Relaxed structures from a DFT study of S on N's site in ScAl7N8 (Cm)

They can include metastable forms and reference structures, such as a clean host or a free molecule. Learned potentials proposed many of the starting structures, and made any amorphous part.

A periodic cell (Al28N31SSc4, net moment 1 μB), relaxed in DD-RSH-CAM:
64
Lattice="-5.0116 6.3218 5.4805 5.0116 6.3218 -5.4805 -5.0257 6.3218 -5.484" pbc="T T T"
Al 0.038 11.028 -8.172
N -0.631 9.455 -7.388
Al -2.513 9.447 -7.289
Al -2.433 12.642 -7.311
N -0.53 12.642 -7.301
Al -0.631 6.32 -5.457
S 1.907 6.32 -5.464
Sc 0.013 9.444 -5.47
Al -4.971 9.479 -5.458
N -3.048 9.492 -5.474
N 2.082 9.522 -5.477
Sc -4.997 12.642 -5.491
N -2.935 12.642 -5.491
Al -4.971 15.806 -5.458
N -3.047 15.792 -5.474
Al -2.449 11.056 -4.589
Al -2.449 14.227 -4.589
Al -2.561 7.931 -4.512
N -5.6 10.986 -4.518
N -0.573 11.131 -4.525
N -5.6 14.298 -4.518
N -0.676 7.863 -4.444
N -5.544 8.055 -4.429
Al 2.674 8.151 -4.385
N -5.545 17.229 -4.428
Al -5.002 11.047 -2.756
N -3.082 11.025 -2.791
Al 0.047 11.061 -2.759
Al -5.002 14.237 -2.756
N -3.082 14.259 -2.791
N -3.087 4.723 -2.688
N 1.937 4.718 -2.676
Al 0.017 4.753 -2.729
Al -4.973 7.934 -2.692
N -3.087 7.918 -2.688
Al 0.017 7.887 -2.729
N 1.937 7.922 -2.677
Al -2.422 12.642 -2.131
N -0.593 12.642 -2.039
N -0.613 6.32 -1.929
N -5.642 9.507 -1.908
Al -7.512 12.642 -1.906
N -5.606 12.642 -1.889
N -0.523 3.15 -1.822
Al -2.423 3.153 -1.825
Al -2.5 6.32 -1.84
Al -7.525 9.515 -1.809
Al -2.423 9.488 -1.825
N -0.523 9.49 -1.822
Sc -0.065 12.641 -0.054
Al -4.989 6.32 0.025
N -3.036 6.32 0.005
N -2.93 9.44 0.003
Sc -4.999 9.518 0.01
N -7.756 12.642 -0.025
Al -2.447 4.761 0.92
Al -2.447 7.879 0.92
N -5.585 7.831 0.956
Al -7.572 11.031 0.968
N -5.688 11.099 1.037
Al -2.338 10.811 1.096
N -3.071 4.737 2.72
Al -4.964 7.901 2.721
N -3.071 7.903 2.72

A periodic cell (Al28N31SSc4, charge -1, net moment 2 μB), relaxed in DD-RSH-CAM:
64
Lattice="-5.0116 6.3218 5.4805 5.0116 6.3218 -5.4805 -5.0257 6.3218 -5.484" pbc="T T T"
Al 0.067 11.016 -8.153
N -0.626 9.45 -7.375
Al -2.4 12.642 -7.392
Al -2.51 9.454 -7.304
N -0.495 12.642 -7.297
N -3.019 6.32 -5.478
Al -0.464 6.32 -5.466
Sc 0.035 9.401 -5.461
Al -4.958 9.537 -5.465
N -3.044 9.497 -5.493
N 2.109 9.508 -5.456
Sc -4.961 12.642 -5.5
N -2.898 12.642 -5.532
Al -4.958 15.747 -5.465
N -3.043 15.787 -5.493
Sc 4.626 6.32 -5.437
Al -2.43 11.052 -4.614
Al -2.43 14.232 -4.614
Al -2.621 7.899 -4.512
N -5.593 11.021 -4.505
N -0.556 11.116 -4.538
N -5.593 14.263 -4.505
N -0.741 7.835 -4.448
N -5.449 8.138 -4.415
Al 2.741 8.093 -4.399
N -5.449 17.146 -4.414
N -3.077 11.029 -2.815
Al 0.05 11.058 -2.768
N -3.077 14.255 -2.815
N -3.067 4.713 -2.654
N 1.928 4.708 -2.704
Al 0.005 4.76 -2.746
Al -4.944 7.946 -2.673
N -3.068 7.928 -2.654
Al 0.005 7.881 -2.746
N 1.928 7.932 -2.704
Al -5.005 11.06 -2.735
Al -5.005 14.224 -2.734
Al -2.399 12.642 -2.159
N -0.569 12.642 -2.059
N -0.608 6.32 -1.925
N -5.638 9.512 -1.895
N -5.68 12.642 -1.874
Al -2.412 3.131 -1.807
N -0.512 3.156 -1.828
Al -2.494 6.32 -1.821
Al -7.521 9.508 -1.824
Al -2.412 9.51 -1.806
N -0.512 9.484 -1.828
Al -7.587 12.642 -1.839
S -3.161 12.643 -0.059
Al -4.976 6.32 0.028
N -3.031 6.32 0.022
N -2.903 9.454 0.024
Sc -4.976 9.561 0.02
Al -2.443 4.758 0.935
N -5.568 7.846 0.942
Al -2.443 7.883 0.935
Al -7.632 11.063 0.969
N -5.753 11.127 1.032
Al -2.27 10.87 1.081
N -3.077 4.735 2.731
Al -4.961 7.904 2.712
N -3.077 7.905 2.731

A periodic cell (Al28N31SSc4, charge -2, net moment 1 μB), relaxed in DD-RSH-CAM:
64
Lattice="-5.0116 6.3218 5.4805 5.0116 6.3218 -5.4805 -5.0257 6.3218 -5.484" pbc="T T T"
Al 0.053 11.028 -8.148
N -0.633 9.454 -7.398
Al -2.404 12.654 -7.419
Al -2.516 9.465 -7.329
N -0.494 12.651 -7.292
Sc 0.036 9.383 -5.469
N -3.024 9.533 -5.514
Al -4.937 9.555 -5.453
Sc -4.948 12.636 -5.492
N -2.885 12.652 -5.545
Al -4.99 15.741 -5.497
N -3.084 15.751 -5.521
Sc 4.827 6.391 -5.447
N 2.105 9.422 -5.425
Al -2.406 11.081 -4.617
N -0.532 11.116 -4.563
Al -2.416 14.232 -4.619
Al 2.816 7.804 -4.536
Al -2.669 7.969 -4.475
N -5.588 11.014 -4.492
N -5.583 14.268 -4.523
N -5.371 17.206 -4.469
N -0.782 7.845 -4.45
N -5.266 8.137 -4.393
Al 0.026 7.864 -2.775
N 1.944 7.913 -2.754
N -3.027 11.042 -2.84
Al 0.05 11.031 -2.793
Al -5.016 14.226 -2.763
N -3.08 14.244 -2.813
N 1.921 4.711 -2.703
Al -0.014 4.753 -2.733
Al -4.979 11.092 -2.703
N -3.1 4.688 -2.597
N -3.052 7.917 -2.61
Al -4.929 7.967 -2.627
N -0.524 12.604 -2.036
N -5.769 12.691 -1.961
Al -2.392 12.689 -1.996
N -0.599 6.321 -1.913
Al -7.514 9.475 -1.851
N -5.623 9.532 -1.86
N -0.503 9.472 -1.859
Al -7.619 12.645 -1.936
Al -2.407 3.078 -1.761
N -0.507 3.153 -1.801
Al -2.484 6.303 -1.799
Al -2.394 9.508 -1.808
S -3.687 12.134 -0.255
Al -4.961 6.338 0.029
N -3.017 6.297 0.041
N -2.792 9.459 0.038
Sc -4.886 9.679 0.037
N -7.895 12.639 -0.014
Al -5.844 12.601 0.025
Al -2.438 4.692 0.938
N -5.547 7.885 0.925
Al -2.428 7.886 0.931
Al -7.721 10.971 1.015
N -5.888 11.067 1.119
Al -2.244 11.075 1.072
N -3.086 4.708 2.721
Al -4.988 7.909 2.705
N -3.113 7.921 2.714

A periodic cell (Al28N31SSc4, charge -3, net moment 2 μB), relaxed in DD-RSH-CAM:
64
Lattice="-5.0116 6.3218 5.4805 5.0116 6.3218 -5.4805 -5.0257 6.3218 -5.484" pbc="T T T"
Al 0.066 11.017 -8.109
N -0.623 9.437 -7.378
Al -2.405 12.639 -7.429
Al -2.506 9.486 -7.344
N -0.497 12.651 -7.285
Sc 0.038 9.349 -5.454
Al -4.942 9.538 -5.464
N -3.036 9.548 -5.523
Sc -4.94 12.632 -5.49
N -2.88 12.644 -5.543
Al -4.977 15.738 -5.495
N -3.076 15.719 -5.533
Al -0.922 6.276 -5.433
N 2.118 9.402 -5.42
Al 2.816 7.759 -4.555
Al -2.408 11.081 -4.6
N -0.53 11.103 -4.579
Al -2.407 14.217 -4.6
Al -2.734 7.977 -4.468
N -5.586 11.001 -4.507
N -5.576 14.266 -4.527
N -0.849 7.862 -4.425
N -5.244 8.105 -4.408
N -5.239 17.182 -4.418
Al 0.018 7.863 -2.781
N 1.946 7.901 -2.764
Al 0.058 11.033 -2.807
N -3.035 11.055 -2.819
Al -5.002 14.207 -2.756
N -3.059 14.214 -2.79
N 1.936 4.719 -2.743
Al -0.011 4.755 -2.75
Al -4.984 11.102 -2.715
N -3.059 7.932 -2.583
Al -4.93 7.964 -2.629
N -3.09 4.688 -2.545
N -0.433 12.645 -2.116
Al -7.651 12.648 -1.958
N -5.805 12.678 -1.998
N -0.592 6.321 -1.911
Al -7.511 9.461 -1.857
N -5.622 9.537 -1.87
N -0.488 9.472 -1.861
Al -2.328 12.643 -1.859
Al -2.399 3.063 -1.759
N -0.5 3.155 -1.809
Al -2.479 6.311 -1.788
Al -2.38 9.553 -1.785
S -3.803 12.289 -0.169
Al -4.957 6.34 0.031
N -2.805 9.483 0.043
Sc -4.897 9.708 0.037
N -7.912 12.635 -0.027
Sc -0.207 12.65 -0.021
N -3.01 6.303 0.054
Al -2.434 4.681 0.933
N -5.536 7.902 0.896
Al -2.422 7.912 0.929
Al -7.806 10.953 1.032
Al -2.198 11.15 0.951
N -5.955 11.04 1.137
N -3.081 4.688 2.708
Al -4.962 7.938 2.67
N -3.093 7.95 2.7

A periodic cell (Al28N31SSc4, net moment 1 μB), relaxed in DD-RSH-CAM:
64
Lattice="-5.0116 6.3218 5.4805 5.0116 6.3218 -5.4805 -5.0257 6.3218 -5.484" pbc="T T T"
Al 0.02 11.035 -8.157
N -0.634 9.462 -7.369
Al -2.517 9.445 -7.282
Al -2.437 12.639 -7.306
N -0.535 12.642 -7.286
N -2.776 6.341 -5.486
Al -0.615 6.327 -5.465
S 1.869 6.317 -5.465
Al -4.982 9.492 -5.467
N -3.056 9.485 -5.467
N 2.1 9.515 -5.482
N -2.944 12.634 -5.489
Sc -5.009 12.671 -5.492
N -3.015 15.776 -5.475
Al -4.956 15.881 -5.51
Sc 0.026 9.465 -5.447
Al -2.449 11.057 -4.576
Al -2.454 14.215 -4.587
N -0.67 7.864 -4.456
N -5.514 7.994 -4.488
Al -2.536 7.952 -4.486
N -5.591 10.991 -4.529
N -0.569 11.138 -4.476
N -5.599 14.346 -4.526
Al 2.693 8.132 -4.404
N -5.587 17.269 -4.41
Al -5.005 11.047 -2.764
N -3.087 11.028 -2.781
Al -5.013 14.253 -2.761
N -3.095 14.262 -2.793
N -3.098 4.719 -2.695
N 1.927 4.714 -2.667
Al 0.012 4.752 -2.732
Al -4.981 7.914 -2.713
N -3.1 7.909 -2.689
Al 0.017 7.873 -2.739
N 1.949 7.915 -2.694
Al 0.061 11.068 -2.662
Al -2.439 12.652 -2.124
N -0.619 12.688 -2.002
N -0.617 6.311 -1.934
N -5.641 9.493 -1.939
Al -7.517 12.626 -1.916
N -5.621 12.644 -1.897
Al -2.429 3.149 -1.831
N -0.527 3.156 -1.829
Al -2.503 6.318 -1.842
N -0.555 9.439 -1.848
Al -7.525 9.512 -1.822
Al -2.439 9.476 -1.825
Sc 0.042 12.542 -0.07
Al -4.985 6.312 0.043
N -3.029 6.323 0.004
N -2.954 9.445 0.004
Sc -5.023 9.504 -0.006
Al -2.439 4.76 0.91
Al -2.448 7.892 0.921
N -5.589 7.824 0.956
Al -7.553 11.011 0.973
N -5.689 11.104 1.024
Al -2.372 10.815 1.102
N -3.049 4.73 2.696
Al -4.981 7.912 2.712
N -3.082 7.898 2.731

A periodic cell (Al28N31SSc4, charge -3), relaxed in DD-RSH-CAM:
64
Lattice="-5.0116 6.3218 5.4805 5.0116 6.3218 -5.4805 -5.0257 6.3218 -5.484" pbc="T T T"
Al 0.076 11.018 -8.129
Al -2.4 12.647 -7.453
N -0.644 9.451 -7.396
Al -2.524 9.469 -7.323
N -0.49 12.649 -7.291
N -2.877 12.648 -5.562
N -3.076 15.723 -5.56
Sc 4.802 6.388 -5.46
Sc 0.018 9.391 -5.468
N -3.024 9.541 -5.499
Sc -4.935 12.628 -5.499
Al -4.974 15.721 -5.51
Al -4.939 9.548 -5.448
N 2.068 9.476 -5.408
Al 2.796 7.778 -4.675
Al -2.41 11.1 -4.587
N -0.539 11.123 -4.567
Al -2.412 14.227 -4.626
N -0.796 7.844 -4.45
Al -2.684 7.966 -4.472
N -5.581 11.015 -4.488
N -5.582 14.253 -4.534
N -5.26 17.174 -4.454
N -5.271 8.123 -4.395
Al 0.034 7.859 -2.788
N 1.948 7.898 -2.8
Al 0.056 11.025 -2.802
N -3.016 11.073 -2.81
Al -5.02 14.226 -2.771
N -3.1 14.263 -2.847
N 1.918 4.699 -2.704
Al -0.027 4.75 -2.744
Al -4.96 11.108 -2.69
N -3.087 4.682 -2.559
N -3.055 7.922 -2.606
Al -4.936 7.965 -2.632
N -0.479 12.592 -2.056
N -5.788 12.697 -1.97
N -0.596 6.323 -1.917
Al -7.502 9.456 -1.881
N -5.613 9.533 -1.86
N -0.497 9.466 -1.871
Al -7.638 12.644 -1.936
N -0.494 3.161 -1.796
Al -2.483 6.304 -1.795
Al -2.389 9.529 -1.81
Al -2.355 12.826 -1.83
Al -2.397 3.033 -1.724
S -3.769 12.049 -0.229
Al -4.963 6.344 0.031
N -3.017 6.313 0.046
N -2.759 9.464 0.039
Sc -4.874 9.702 0.046
N -7.906 12.64 -0.016
Al -5.886 12.59 0.035
Al -2.437 4.71 0.944
N -5.542 7.89 0.927
Al -2.421 7.894 0.93
Al -7.794 10.948 1.021
N -5.948 11.045 1.13
Al -2.198 11.103 1.069
N -3.079 4.702 2.718
Al -4.984 7.908 2.708
N -3.11 7.928 2.712

A periodic cell (Al28N31SSc4, charge -2, net moment 1 μB), relaxed in DD-RSH-CAM:
64
Lattice="-5.0116 6.3218 5.4805 5.0116 6.3218 -5.4805 -5.0257 6.3218 -5.484" pbc="T T T"
Al 0.041 11.037 -8.172
N -0.702 9.525 -7.427
Al -2.409 12.642 -7.407
Al -2.549 9.464 -7.308
N -0.497 12.642 -7.3
Al -2.549 15.82 -7.308
N -2.893 12.642 -5.553
N -3.067 6.32 -5.463
Sc 0.052 9.328 -5.533
N -3.054 9.489 -5.491
Al -4.969 9.554 -5.457
Sc -4.958 12.642 -5.455
Al -4.969 15.73 -5.457
N -3.054 15.795 -5.491
Sc 4.757 6.32 -5.42
N 2.147 9.53 -5.434
Al -2.404 11.048 -4.638
N -0.54 11.109 -4.554
Al -2.403 14.236 -4.638
Al -2.594 7.894 -4.51
N -5.465 8.112 -4.459
N -5.572 11.017 -4.457
N -5.571 14.267 -4.457
N -5.465 17.172 -4.459
N -0.738 7.799 -4.44
Al 2.726 8.11 -4.374
N -3.034 11.027 -2.849
Al 0.032 11.051 -2.784
N -3.034 14.257 -2.849
N -3.087 4.717 -2.658
N 1.887 4.716 -2.706
Al -0.026 4.767 -2.741
Al -4.97 7.926 -2.692
N -3.087 7.924 -2.658
Al -0.026 7.874 -2.741
N 1.887 7.924 -2.706
Al -4.981 11.035 -2.632
Al -4.981 14.248 -2.633
Al -2.392 12.642 -2.21
N -0.567 12.642 -2.027
N -0.623 6.32 -1.887
N -5.714 9.437 -1.946
N -5.729 12.642 -1.904
Al -2.435 3.127 -1.797
N -0.53 3.159 -1.82
Al -2.504 6.32 -1.802
Al -2.435 9.513 -1.797
N -0.53 9.481 -1.82
Al -7.599 12.642 -1.829
Sc -4.96 9.634 -0.052
S -3.032 12.642 -0.073
Al -4.967 6.32 0.031
N -3.016 6.32 0.042
N -2.865 9.433 0.047
Al -5.351 12.642 -0.05
N -5.551 7.853 0.926
Al -2.426 4.762 0.966
Al -2.426 7.879 0.966
Al -7.606 11.069 0.97
N -5.75 11.163 1.041
Al -2.285 10.852 1.106
N -3.104 4.739 2.745
Al -4.98 7.911 2.696
N -3.104 7.901 2.745
